Relaxed structures from a DFT study of Cd on Ga's site in GaN (P63mc)

They can include metastable forms and reference structures, such as a clean host or a free molecule. Learned potentials proposed many of the starting structures, and made any amorphous part.

A periodic cell (CdGa149N150, charge -1), relaxed in DD-r2SCAN (18.4% exact exchange):
300
Lattice="15.8551 0 0 -7.9275 13.7309 0 0 0 15.4707" pbc="T T T"
Cd -0.001 1.831 0.006
Ga 6.354 1.833 0.001
Ga 9.5 1.833 0.001
Ga 7.927 4.58 0
Ga -3.179 7.333 0.001
Ga 3.178 7.333 0.001
Ga 6.343 7.322 0
Ga 9.51 7.322 0
Ga -4.753 10.058 0.001
Ga 4.751 10.058 0.001
N 3.175 1.829 1.946
N 6.345 1.833 1.948
N 9.508 1.833 1.948
N 12.678 1.829 1.946
N -1.587 4.582 1.946
N 1.585 4.582 1.946
N 4.756 4.577 1.945
N 7.927 4.578 1.946
N 11.098 4.577 1.945
N -3.175 7.326 1.948
N -0.001 7.325 1.943
N 3.174 7.326 1.948
N 6.342 7.323 1.946
N 9.511 7.323 1.946
N -4.757 10.065 1.948
N -1.587 10.069 1.945
N 1.585 10.069 1.945
N 4.755 10.065 1.948
N 7.927 10.069 1.945
N -6.338 12.812 1.946
N -3.171 12.815 1.943
N -0.001 12.816 1.945
N 3.169 12.815 1.943
N 6.337 12.812 1.946
N -0.001 1.831 2.18
Ga 1.592 0.912 2.609
Ga 4.756 0.917 2.576
Ga 7.927 0.915 2.58
Ga 11.098 0.917 2.576
Ga 14.262 0.912 2.609
Ga -0.001 3.67 2.609
Ga 3.164 3.658 2.574
Ga 6.34 3.662 2.577
Ga 9.513 3.662 2.577
Ga 12.69 3.658 2.574
Ga -1.587 6.407 2.576
Ga 1.586 6.407 2.576
Ga 4.756 6.407 2.577
Ga 7.927 6.408 2.578
Ga 11.098 6.407 2.577
Ga -3.172 9.154 2.58
Ga -0.001 9.153 2.575
Ga 3.17 9.154 2.58
Ga 6.342 9.155 2.577
Ga 9.511 9.155 2.577
Ga -4.758 11.9 2.576
Ga -1.587 11.901 2.575
Ga 1.586 11.901 2.575
Ga 4.757 11.9 2.576
Ga 7.927 11.908 2.574
N 4.761 0.915 4.524
N 7.927 0.914 4.525
N 11.092 0.915 4.524
N 3.171 3.662 4.525
N 6.343 3.662 4.523
N 9.511 3.662 4.523
N 12.683 3.662 4.525
N -1.588 6.413 4.524
N 1.587 6.413 4.524
N 4.757 6.409 4.523
N 7.927 6.408 4.524
N 11.097 6.409 4.523
N -3.171 9.155 4.525
N -0.001 9.155 4.522
N 3.169 9.155 4.525
N 6.341 9.153 4.523
N 9.512 9.153 4.523
N -4.754 11.896 4.524
N -1.585 11.9 4.522
N 1.584 11.9 4.522
N 4.753 11.896 4.524
N 7.927 11.9 4.525
N 1.606 0.903 4.56
N 14.248 0.903 4.56
N -0.001 3.686 4.56
Ga -0.001 1.831 5.134
Ga 3.177 1.831 5.165
Ga 6.343 1.831 5.155
Ga 9.511 1.831 5.155
Ga 12.677 1.831 5.165
Ga -1.59 4.583 5.165
Ga 1.588 4.583 5.165
Ga 4.755 4.577 5.153
Ga 7.927 4.577 5.156
Ga 11.098 4.577 5.153
Ga -3.172 7.324 5.155
Ga -0.001 7.324 5.154
Ga 3.171 7.324 5.155
Ga 6.341 7.323 5.156
Ga 9.512 7.323 5.156
Ga -4.757 10.068 5.155
Ga -1.585 10.07 5.156
Ga 1.584 10.07 5.156
Ga 4.755 10.068 5.155
Ga 7.927 10.07 5.153
Ga -6.339 12.81 5.165
Ga -3.171 12.815 5.154
Ga -0.001 12.815 5.156
Ga 3.17 12.815 5.154
Ga 6.338 12.81 5.165
N -0.001 1.831 7.094
N 3.176 1.833 7.109
N 6.343 1.832 7.1
N 9.51 1.832 7.1
N 12.678 1.833 7.109
N -1.591 4.581 7.109
N 1.589 4.581 7.109
N 4.759 4.579 7.098
N 7.927 4.578 7.101
N 11.094 4.579 7.098
N -3.173 7.324 7.1
N -0.001 7.325 7.099
N 3.172 7.324 7.1
N 6.342 7.323 7.101
N 9.512 7.323 7.101
N -4.757 10.067 7.1
N -1.586 10.07 7.101
N 1.584 10.07 7.101
N 4.756 10.067 7.1
N 7.927 10.065 7.098
N -6.341 12.81 7.109
N -3.17 12.814 7.099
N -0.001 12.815 7.101
N 3.168 12.814 7.099
N 6.34 12.81 7.109
Ga 1.582 0.917 7.729
Ga 4.759 0.914 7.735
Ga 7.927 0.916 7.735
Ga 11.095 0.914 7.735
Ga 14.272 0.917 7.729
Ga -0.001 3.659 7.729
Ga 3.174 3.664 7.734
Ga 6.342 3.662 7.734
Ga 9.512 3.662 7.734
Ga 12.68 3.664 7.734
Ga -1.586 6.411 7.735
Ga 1.585 6.411 7.735
Ga 4.756 6.408 7.734
Ga 7.927 6.408 7.735
Ga 11.098 6.408 7.734
Ga -3.172 9.154 7.735
Ga -0.001 9.154 7.736
Ga 3.17 9.154 7.735
Ga 6.342 9.154 7.734
Ga 9.512 9.154 7.734
Ga -4.755 11.898 7.735
Ga -1.586 11.9 7.736
Ga 1.585 11.9 7.736
Ga 4.753 11.898 7.735
Ga 7.927 11.896 7.734
N 1.585 0.915 9.675
N 4.761 0.913 9.675
N 7.927 0.915 9.678
N 11.093 0.913 9.675
N 14.269 0.915 9.675
N -0.001 3.662 9.675
N 3.176 3.665 9.671
N 6.342 3.662 9.678
N 9.512 3.662 9.678
N 12.678 3.665 9.671
N -1.586 6.414 9.675
N 1.585 6.414 9.675
N 4.757 6.408 9.678
N 7.927 6.408 9.679
N 11.097 6.408 9.678
N -3.171 9.154 9.678
N -0.001 9.155 9.68
N 3.17 9.154 9.678
N 6.341 9.153 9.678
N 9.512 9.153 9.678
N -4.752 11.897 9.675
N -1.585 11.9 9.68
N 1.584 11.9 9.68
N 4.751 11.897 9.675
N 7.927 11.894 9.671
Ga -0.001 1.831 10.322
Ga 3.174 1.833 10.303
Ga 6.342 1.831 10.314
Ga 9.512 1.831 10.314
Ga 12.68 1.833 10.303
Ga -1.59 4.579 10.303
Ga 1.589 4.579 10.303
Ga 4.756 4.577 10.315
Ga 7.927 4.577 10.314
Ga 11.098 4.577 10.315
Ga -3.172 7.324 10.314
Ga -0.001 7.323 10.316
Ga 3.17 7.324 10.314
Ga 6.341 7.323 10.314
Ga 9.513 7.323 10.314
Ga -4.757 10.069 10.314
Ga -1.586 10.069 10.315
Ga 1.585 10.069 10.315
Ga 4.756 10.069 10.314
Ga 7.927 10.069 10.315
Ga -6.343 12.811 10.303
Ga -3.172 12.816 10.316
Ga -0.001 12.816 10.315
Ga 3.171 12.816 10.316
Ga 6.341 12.811 10.303
N 3.186 1.839 12.234
N 12.668 1.839 12.234
N -1.601 4.587 12.234
N 1.6 4.587 12.234
N -6.342 12.798 12.234
N 6.34 12.798 12.234
N -0.001 1.831 12.266
N 6.345 1.832 12.255
N 9.509 1.832 12.255
N 4.76 4.579 12.258
N 7.927 4.578 12.258
N 11.094 4.579 12.258
N -3.175 7.326 12.255
N -0.001 7.323 12.258
N 3.174 7.326 12.255
N 6.342 7.323 12.258
N 9.512 7.323 12.258
N -4.757 10.065 12.255
N -1.586 10.069 12.258
N 1.585 10.069 12.258
N 4.755 10.065 12.255
N 7.927 10.065 12.258
N -3.172 12.816 12.258
N -0.001 12.816 12.258
N 3.17 12.816 12.258
Ga 1.607 0.902 12.877
Ga 4.756 0.919 12.895
Ga 7.927 0.917 12.893
Ga 11.097 0.919 12.895
Ga 14.246 0.902 12.877
Ga -0.001 3.688 12.877
Ga 3.167 3.66 12.888
Ga 6.341 3.661 12.893
Ga 9.512 3.661 12.893
Ga 12.686 3.66 12.888
Ga -1.589 6.407 12.895
Ga 1.588 6.407 12.895
Ga 4.756 6.408 12.893
Ga 7.927 6.408 12.892
Ga 11.098 6.408 12.893
Ga -3.173 9.154 12.893
Ga -0.001 9.153 12.894
Ga 3.171 9.154 12.893
Ga 6.341 9.154 12.893
Ga 9.513 9.154 12.893
Ga -4.76 11.898 12.895
Ga -1.587 11.901 12.894
Ga 1.586 11.901 12.894
Ga 4.758 11.898 12.895
Ga 7.927 11.904 12.888
N 1.773 0.807 14.758
N 14.081 0.807 14.758
N 4.799 0.914 14.835
N 7.927 0.914 14.836
N 11.055 0.914 14.835
N 3.173 3.663 14.835
N 6.345 3.665 14.838
N 9.509 3.665 14.838
N 12.681 3.663 14.835
N -0.001 3.879 14.758
N -1.606 6.446 14.835
N 1.605 6.446 14.835
N 4.76 6.409 14.838
N 7.927 6.408 14.836
N 11.093 6.409 14.838
N 6.342 9.15 14.838
N 9.511 9.15 14.838
N -3.171 9.155 14.836
N -0.001 9.159 14.837
N 3.169 9.155 14.836
N -4.735 11.864 14.835
N -1.582 11.898 14.837
N 1.58 11.898 14.837
N 4.733 11.864 14.835
N 7.927 11.897 14.835
Ga 3.196 1.818 15.462
Ga 12.658 1.818 15.462
Ga -1.588 4.606 15.462
Ga 1.586 4.606 15.462
Ga 4.753 4.575 15.468
Ga 11.101 4.575 15.468
Ga -0.001 7.324 15.464
Ga -1.587 10.069 15.468
Ga 1.585 10.069 15.468
Ga 7.927 10.073 15.468
Ga -6.319 12.8 15.462
Ga -3.171 12.815 15.464
Ga -0.001 12.816 15.468
Ga 3.17 12.815 15.464
Ga 6.317 12.8 15.462

A periodic cell (CdGa149N150, net moment 1 μB), relaxed in r2SCAN:
300
Lattice="15.919 0 0 -7.9595 13.7863 0 0 0 15.5531" pbc="T T T"
Cd 0.013 1.846 0.012
Ga 3.209 1.829 0
Ga 6.379 1.842 0.005
Ga 9.541 1.846 0.005
Ga 12.707 1.846 0.004
Ga 1.596 4.623 0
Ga 4.772 4.594 0.001
Ga 7.957 4.599 0.002
Ga 11.141 4.601 0
Ga 6.369 7.35 0.002
Ga -3.194 7.366 0.003
Ga 3.193 7.361 0.005
Ga 9.548 7.351 0.001
Ga -4.77 10.095 0.003
Ga -1.592 10.11 -0.001
Ga 1.592 10.112 0.001
Ga 4.777 10.097 0.005
Ga 7.963 10.106 0
Ga 6.359 12.839 0.004
Ga 0.001 12.867 0.001
Ga 3.183 12.867 0
N 3.186 1.835 1.956
N 6.37 1.839 1.956
N 9.549 1.84 1.956
N 12.734 1.839 1.956
N -1.593 4.602 1.956
N 1.59 4.599 1.956
N 4.773 4.594 1.954
N 7.958 4.596 1.954
N 11.143 4.596 1.954
N -3.188 7.356 1.956
N -0.001 7.355 1.952
N 3.186 7.355 1.956
N 6.367 7.352 1.954
N 9.549 7.352 1.954
N -4.776 10.105 1.956
N -1.592 10.11 1.953
N 1.593 10.111 1.954
N 4.776 10.108 1.956
N 7.959 10.11 1.954
N -6.363 12.863 1.956
N -3.183 12.866 1.952
N 0.001 12.868 1.954
N 3.185 12.868 1.953
N 6.367 12.867 1.956
N 0.002 1.84 2.176
Ga 1.599 0.91 2.63
Ga 4.776 0.918 2.594
Ga 7.959 0.918 2.596
Ga 11.142 0.921 2.596
Ga 14.319 0.915 2.631
Ga -0.005 3.688 2.63
Ga 3.177 3.673 2.594
Ga 6.365 3.677 2.594
Ga 9.551 3.678 2.594
Ga 12.739 3.678 2.595
Ga -1.595 6.438 2.594
Ga 1.59 6.436 2.594
Ga 4.775 6.432 2.594
Ga 7.958 6.433 2.594
Ga 11.142 6.434 2.593
Ga -3.184 9.191 2.596
Ga 0 9.192 2.592
Ga 3.183 9.192 2.596
Ga 6.369 9.19 2.594
Ga 9.551 9.19 2.593
Ga -4.774 11.944 2.594
Ga -1.592 11.948 2.592
Ga 1.592 11.949 2.593
Ga 4.776 11.947 2.596
Ga 7.962 11.951 2.595
N 4.78 0.919 4.547
N 7.96 0.919 4.547
N 11.139 0.92 4.548
N 3.182 3.676 4.55
N 6.367 3.677 4.546
N 9.55 3.677 4.546
N 12.735 3.677 4.55
N -1.594 6.439 4.548
N 1.593 6.438 4.547
N 4.775 6.434 4.546
N 7.958 6.433 4.546
N 11.142 6.435 4.546
N -3.183 9.192 4.547
N 0 9.193 4.545
N 3.183 9.192 4.547
N 6.367 9.19 4.546
N 9.551 9.19 4.546
N -4.773 11.944 4.548
N -1.59 11.948 4.545
N 1.592 11.949 4.545
N 4.774 11.945 4.548
N 7.96 11.948 4.55
N 1.61 0.908 4.584
N 14.308 0.909 4.583
N -0.001 3.699 4.584
Ga 0.001 1.839 5.172
Ga 3.191 1.838 5.197
Ga 6.369 1.839 5.185
Ga 9.549 1.839 5.185
Ga 12.728 1.84 5.197
Ga -1.596 4.603 5.197
Ga 1.595 4.602 5.197
Ga 4.775 4.595 5.184
Ga 7.958 4.596 5.185
Ga 11.142 4.597 5.184
Ga -3.186 7.355 5.185
Ga -0.001 7.355 5.184
Ga 3.184 7.354 5.185
Ga 6.367 7.352 5.185
Ga 9.55 7.353 5.185
Ga -4.775 10.108 5.185
Ga -1.591 10.111 5.185
Ga 1.591 10.111 5.185
Ga 4.775 10.108 5.185
Ga 7.96 10.109 5.184
Ga -6.363 12.86 5.197
Ga -3.183 12.866 5.184
Ga 0 12.867 5.185
Ga 3.183 12.867 5.185
Ga 6.365 12.861 5.197
N 0 1.838 7.135
N 3.188 1.84 7.147
N 6.369 1.839 7.138
N 9.549 1.839 7.138
N 12.73 1.84 7.147
N -1.597 4.6 7.147
N 1.595 4.599 7.147
N 4.778 4.597 7.136
N 7.958 4.596 7.138
N 11.139 4.598 7.136
N -3.186 7.354 7.137
N 0 7.355 7.136
N 3.184 7.354 7.138
N 6.367 7.352 7.138
N 9.55 7.352 7.138
N -4.776 10.108 7.137
N -1.592 10.11 7.138
N 1.591 10.111 7.138
N 4.775 10.108 7.138
N 7.959 10.106 7.136
N -6.367 12.861 7.147
N -3.182 12.866 7.136
N 0 12.867 7.138
N 3.182 12.867 7.137
N 6.366 12.862 7.147
Ga 1.59 0.919 7.773
Ga 4.778 0.917 7.777
Ga 7.959 0.919 7.776
Ga 11.139 0.918 7.776
Ga 14.329 0.92 7.773
Ga -0.001 3.675 7.773
Ga 3.187 3.679 7.777
Ga 6.367 3.677 7.777
Ga 9.55 3.677 7.776
Ga 12.73 3.68 7.776
Ga -1.593 6.439 7.776
Ga 1.591 6.438 7.777
Ga 4.775 6.434 7.777
Ga 7.959 6.433 7.777
Ga 11.142 6.434 7.776
Ga -3.184 9.191 7.776
Ga -0.001 9.192 7.777
Ga 3.183 9.191 7.776
Ga 6.367 9.19 7.776
Ga 9.551 9.19 7.776
Ga -4.773 11.945 7.776
Ga -1.592 11.948 7.777
Ga 1.591 11.948 7.777
Ga 4.772 11.946 7.776
Ga 7.96 11.942 7.776
N 1.592 0.918 9.728
N 4.78 0.916 9.727
N 7.959 0.919 9.729
N 11.138 0.917 9.727
N 14.326 0.919 9.729
N -0.001 3.677 9.728
N 3.188 3.679 9.725
N 6.367 3.676 9.73
N 9.549 3.677 9.729
N 12.728 3.68 9.723
N -1.593 6.441 9.726
N 1.591 6.44 9.727
N 4.775 6.434 9.73
N 7.958 6.433 9.73
N 11.141 6.435 9.729
N -3.183 9.192 9.728
N 0 9.192 9.73
N 3.183 9.191 9.729
N 6.367 9.189 9.729
N 9.551 9.19 9.729
N -4.77 11.944 9.726
N -1.591 11.948 9.73
N 1.591 11.948 9.73
N 4.77 11.945 9.727
N 7.959 11.941 9.723
Ga 0.001 1.839 10.37
Ga 3.188 1.84 10.356
Ga 6.367 1.838 10.368
Ga 9.549 1.839 10.367
Ga 12.729 1.843 10.353
Ga -1.599 4.601 10.355
Ga 1.595 4.599 10.356
Ga 4.775 4.596 10.37
Ga 7.958 4.596 10.368
Ga 11.14 4.598 10.369
Ga -3.186 7.354 10.367
Ga -0.001 7.354 10.369
Ga 3.183 7.353 10.368
Ga 6.366 7.352 10.368
Ga 9.55 7.353 10.368
Ga -4.776 10.108 10.367
Ga -1.593 10.11 10.368
Ga 1.591 10.11 10.368
Ga 4.775 10.108 10.367
Ga 7.959 10.107 10.369
Ga -6.367 12.86 10.355
Ga -3.184 12.866 10.369
Ga -0.001 12.867 10.368
Ga 3.183 12.867 10.368
Ga 6.368 12.861 10.353
N 0 1.838 12.333
N 3.196 1.844 12.301
N 6.369 1.839 12.32
N 9.547 1.84 12.32
N 12.719 1.847 12.3
N -1.609 4.607 12.298
N 1.603 4.604 12.301
N 4.775 4.596 12.323
N 7.957 4.595 12.322
N 11.137 4.598 12.322
N -3.189 7.356 12.318
N -0.001 7.353 12.322
N 3.185 7.355 12.32
N 6.366 7.351 12.322
N 9.548 7.351 12.321
N -4.776 10.105 12.318
N -1.592 10.11 12.321
N 1.592 10.111 12.322
N 4.775 10.106 12.32
N 7.958 10.104 12.322
N -6.367 12.847 12.298
N 6.367 12.85 12.299
N -3.184 12.866 12.322
N 0 12.867 12.322
N 3.184 12.868 12.322
Ga 1.615 0.899 12.937
Ga 14.303 0.906 12.923
Ga -0.006 3.707 12.937
Ga 4.777 0.919 12.96
Ga 7.958 0.919 12.959
Ga 11.14 0.922 12.956
Ga 3.179 3.674 12.958
Ga 6.366 3.676 12.961
Ga 9.549 3.678 12.96
Ga 12.734 3.68 12.954
Ga -1.598 6.437 12.961
Ga 1.592 6.435 12.96
Ga 4.774 6.433 12.961
Ga 7.958 6.433 12.96
Ga 11.141 6.436 12.96
Ga -3.185 9.191 12.96
Ga -0.001 9.191 12.961
Ga 3.183 9.191 12.959
Ga 6.367 9.189 12.96
Ga 9.552 9.189 12.96
Ga -4.776 11.942 12.961
Ga -1.592 11.948 12.961
Ga 1.592 11.948 12.96
Ga 4.776 11.945 12.956
Ga 7.961 11.946 12.954
N 1.769 0.803 14.835
N 14.141 0.812 14.829
N -0.012 3.889 14.835
N 4.809 0.916 14.912
N 7.962 0.918 14.913
N 11.114 0.918 14.911
N 3.18 3.675 14.914
N 6.368 3.678 14.915
N 9.548 3.679 14.915
N 12.733 3.682 14.912
N 4.776 6.434 14.915
N 7.957 6.433 14.913
N 11.139 6.437 14.914
N -1.612 6.475 14.912
N 1.605 6.465 14.912
N -3.181 9.193 14.912
N 0.002 9.198 14.914
N 3.184 9.194 14.913
N 6.368 9.187 14.915
N 9.551 9.186 14.914
N -4.751 11.911 14.912
N -1.585 11.947 14.914
N 1.592 11.949 14.914
N 4.76 11.924 14.911
N 7.963 11.944 14.912
Ga -0.003 7.359 15.55
Ga -3.18 12.862 15.55
Ga -1.601 4.639 15.551
Ga -6.335 12.838 15.551

A periodic cell (CdGa149N150, charge -1), relaxed in r2SCAN:
300
Lattice="15.919 0 0 -7.9595 13.7863 0 0 0 15.5531" pbc="T T T"
Cd -0.001 1.838 0.009
Ga 6.379 1.84 0.002
Ga 9.538 1.84 0.002
Ga 7.959 4.598 0.001
Ga -3.192 7.363 0.002
Ga 3.191 7.363 0.002
Ga 6.369 7.352 0.001
Ga 9.549 7.352 0.001
Ga -4.772 10.099 0.002
Ga -1.593 10.11 -0.002
Ga 1.592 10.11 -0.002
Ga 4.77 10.099 0.002
Ga -0.001 12.868 -0.002
N 3.188 1.836 1.955
N 6.371 1.84 1.957
N 9.547 1.84 1.957
N 12.73 1.836 1.955
N -1.593 4.6 1.955
N 1.592 4.6 1.955
N 4.775 4.595 1.954
N 7.959 4.597 1.955
N 11.143 4.595 1.954
N -3.188 7.355 1.957
N -0.001 7.354 1.952
N 3.187 7.355 1.957
N 6.368 7.352 1.955
N 9.55 7.352 1.955
N -4.776 10.106 1.957
N -1.593 10.11 1.954
N 1.592 10.11 1.954
N 4.775 10.106 1.957
N 7.959 10.11 1.954
N -6.364 12.864 1.955
N -3.183 12.867 1.952
N -0.001 12.868 1.954
N 3.182 12.867 1.952
N 6.363 12.864 1.955
N -0.001 1.838 2.191
Ga 1.598 0.915 2.624
Ga 4.775 0.92 2.59
Ga 7.959 0.919 2.594
Ga 11.143 0.92 2.59
Ga 14.32 0.915 2.624
Ga -0.001 3.684 2.624
Ga 3.177 3.673 2.588
Ga 6.366 3.677 2.591
Ga 9.552 3.677 2.591
Ga 12.741 3.673 2.588
Ga -1.594 6.433 2.59
Ga 1.592 6.433 2.59
Ga 4.775 6.432 2.591
Ga 7.959 6.434 2.593
Ga 11.143 6.432 2.591
Ga -3.184 9.191 2.594
Ga -0.001 9.19 2.589
Ga 3.183 9.191 2.594
Ga 6.368 9.192 2.591
Ga 9.55 9.192 2.591
Ga -4.777 11.948 2.59
Ga -1.593 11.949 2.589
Ga 1.592 11.949 2.589
Ga 4.776 11.948 2.59
Ga 7.959 11.956 2.588
N 4.78 0.919 4.547
N 7.959 0.918 4.548
N 11.137 0.919 4.547
N 3.183 3.676 4.548
N 6.368 3.677 4.546
N 9.55 3.677 4.546
N 12.734 3.676 4.548
N -1.595 6.439 4.547
N 1.593 6.439 4.547
N 4.776 6.434 4.546
N 7.959 6.434 4.547
N 11.142 6.434 4.546
N -3.183 9.192 4.548
N -0.001 9.192 4.545
N 3.182 9.192 4.548
N 6.367 9.19 4.546
N 9.551 9.19 4.546
N -4.773 11.944 4.547
N -1.591 11.948 4.545
N 1.59 11.948 4.545
N 4.772 11.944 4.547
N 7.959 11.948 4.548
N 1.612 0.907 4.584
N 14.306 0.907 4.584
N -0.001 3.7 4.584
Ga -0.001 1.838 5.163
Ga 3.19 1.838 5.194
Ga 6.368 1.838 5.184
Ga 9.55 1.838 5.184
Ga 12.728 1.838 5.194
Ga -1.596 4.601 5.194
Ga 1.594 4.601 5.194
Ga 4.774 4.595 5.182
Ga 7.959 4.596 5.184
Ga 11.143 4.595 5.182
Ga -3.185 7.354 5.184
Ga -0.001 7.353 5.182
Ga 3.184 7.354 5.184
Ga 6.367 7.353 5.184
Ga 9.551 7.353 5.184
Ga -4.776 10.109 5.184
Ga -1.592 10.11 5.184
Ga 1.591 10.11 5.184
Ga 4.774 10.109 5.184
Ga 7.959 10.111 5.182
Ga -6.365 12.862 5.194
Ga -3.184 12.867 5.182
Ga -0.001 12.867 5.184
Ga 3.183 12.867 5.182
Ga 6.364 12.862 5.194
N -0.001 1.838 7.131
N 3.189 1.84 7.146
N 6.369 1.839 7.137
N 9.549 1.839 7.137
N 12.729 1.84 7.146
N -1.597 4.6 7.146
N 1.596 4.6 7.146
N 4.779 4.598 7.135
N 7.959 4.596 7.138
N 11.139 4.598 7.135
N -3.186 7.354 7.137
N -0.001 7.355 7.136
N 3.185 7.354 7.137
N 6.367 7.352 7.138
N 9.55 7.352 7.138
N -4.776 10.108 7.137
N -1.592 10.11 7.138
N 1.591 10.11 7.138
N 4.775 10.108 7.137
N 7.959 10.106 7.135
N -6.367 12.861 7.146
N -3.183 12.866 7.136
N -0.001 12.867 7.138
N 3.181 12.866 7.136
N 6.366 12.861 7.146
Ga 1.589 0.921 7.772
Ga 4.778 0.918 7.777
Ga 7.959 0.919 7.777
Ga 11.14 0.918 7.777
Ga 14.329 0.921 7.772
Ga -0.001 3.673 7.772
Ga 3.187 3.679 7.776
Ga 6.367 3.677 7.776
Ga 9.551 3.677 7.776
Ga 12.731 3.679 7.776
Ga -1.593 6.437 7.777
Ga 1.591 6.437 7.777
Ga 4.775 6.434 7.776
Ga 7.959 6.434 7.777
Ga 11.142 6.434 7.776
Ga -3.185 9.191 7.777
Ga -0.001 9.191 7.778
Ga 3.183 9.191 7.777
Ga 6.367 9.191 7.776
Ga 9.551 9.191 7.776
Ga -4.774 11.946 7.777
Ga -1.593 11.948 7.778
Ga 1.591 11.948 7.778
Ga 4.772 11.946 7.777
Ga 7.959 11.944 7.776
N 1.592 0.919 9.726
N 4.78 0.916 9.726
N 7.959 0.919 9.729
N 11.137 0.916 9.726
N 14.326 0.919 9.726
N -0.001 3.677 9.726
N 3.189 3.68 9.722
N 6.368 3.677 9.729
N 9.55 3.677 9.729
N 12.729 3.68 9.722
N -1.593 6.44 9.726
N 1.591 6.44 9.726
N 4.776 6.434 9.729
N 7.959 6.434 9.73
N 11.142 6.434 9.729
N -3.184 9.191 9.729
N -0.001 9.192 9.73
N 3.183 9.191 9.729
N 6.367 9.19 9.729
N 9.551 9.19 9.729
N -4.771 11.945 9.726
N -1.592 11.948 9.73
N 1.59 11.948 9.73
N 4.77 11.945 9.726
N 7.959 11.942 9.722
Ga -0.001 1.838 10.378
Ga 3.187 1.841 10.359
Ga 6.367 1.838 10.37
Ga 9.55 1.838 10.37
Ga 12.731 1.841 10.359
Ga -1.596 4.598 10.359
Ga 1.595 4.598 10.359
Ga 4.775 4.596 10.371
Ga 7.959 4.595 10.37
Ga 11.142 4.596 10.371
Ga -3.185 7.353 10.37
Ga -0.001 7.352 10.372
Ga 3.183 7.353 10.37
Ga 6.367 7.353 10.37
Ga 9.551 7.353 10.37
Ga -4.776 10.11 10.37
Ga -1.593 10.11 10.37
Ga 1.591 10.11 10.37
Ga 4.775 10.11 10.37
Ga 7.959 10.11 10.371
Ga -6.368 12.863 10.359
Ga -3.185 12.867 10.372
Ga -0.001 12.867 10.37
Ga 3.183 12.867 10.372
Ga 6.367 12.863 10.359
N -0.001 1.838 12.331
N 3.199 1.846 12.298
N 6.371 1.84 12.319
N 9.547 1.84 12.319
N 12.719 1.846 12.298
N -1.607 4.605 12.298
N 1.606 4.605 12.298
N 4.779 4.598 12.322
N 7.959 4.596 12.322
N 11.139 4.598 12.322
N -3.188 7.355 12.319
N -0.001 7.353 12.323
N 3.186 7.355 12.319
N 6.368 7.352 12.322
N 9.55 7.352 12.322
N -4.776 10.106 12.319
N -1.593 10.11 12.322
N 1.591 10.11 12.322
N 4.775 10.106 12.319
N 7.959 10.106 12.322
N -6.367 12.85 12.298
N 6.366 12.85 12.298
N -3.185 12.867 12.323
N -0.001 12.867 12.322
N 3.183 12.867 12.323
Ga 1.614 0.906 12.947
Ga 14.304 0.906 12.947
Ga -0.001 3.703 12.947
Ga 4.776 0.923 12.964
Ga 7.959 0.92 12.962
Ga 11.142 0.923 12.964
Ga 3.18 3.675 12.958
Ga 6.367 3.676 12.962
Ga 9.551 3.676 12.962
Ga 12.737 3.675 12.958
Ga -1.596 6.432 12.964
Ga 1.594 6.432 12.964
Ga 4.775 6.434 12.962
Ga 7.959 6.434 12.961
Ga 11.143 6.434 12.962
Ga -3.185 9.19 12.962
Ga -0.001 9.19 12.963
Ga 3.184 9.19 12.962
Ga 6.367 9.191 12.962
Ga 9.551 9.191 12.962
Ga -4.779 11.946 12.964
Ga -1.594 11.949 12.963
Ga 1.592 11.949 12.963
Ga 4.778 11.946 12.964
Ga 7.959 11.951 12.958
N 1.781 0.81 14.836
N 14.137 0.81 14.836
N -0.001 3.895 14.836
N 4.818 0.918 14.913
N 7.959 0.918 14.914
N 11.1 0.918 14.913
N 3.186 3.678 14.913
N 6.37 3.679 14.916
N 9.547 3.679 14.916
N 12.732 3.678 14.913
N 4.779 6.435 14.916
N 7.959 6.434 14.914
N 11.138 6.435 14.916
N -1.613 6.471 14.913
N 1.612 6.471 14.913
N -3.184 9.192 14.914
N -0.001 9.196 14.915
N 3.182 9.192 14.914
N 6.368 9.187 14.916
N 9.55 9.187 14.916
N -4.754 11.912 14.913
N -1.588 11.946 14.915
N 1.587 11.946 14.915
N 4.753 11.912 14.913
N 7.959 11.945 14.913
Ga 3.208 1.825 15.545
Ga 12.709 1.825 15.545
Ga -1.594 4.624 15.545
Ga 1.592 4.624 15.545
Ga -0.001 7.353 15.547
Ga -6.344 12.852 15.545
Ga -3.184 12.867 15.547
Ga 3.183 12.867 15.547
Ga 6.343 12.852 15.545
Ga 4.772 4.594 15.551
Ga 11.146 4.594 15.551
Ga 7.959 10.113 15.551
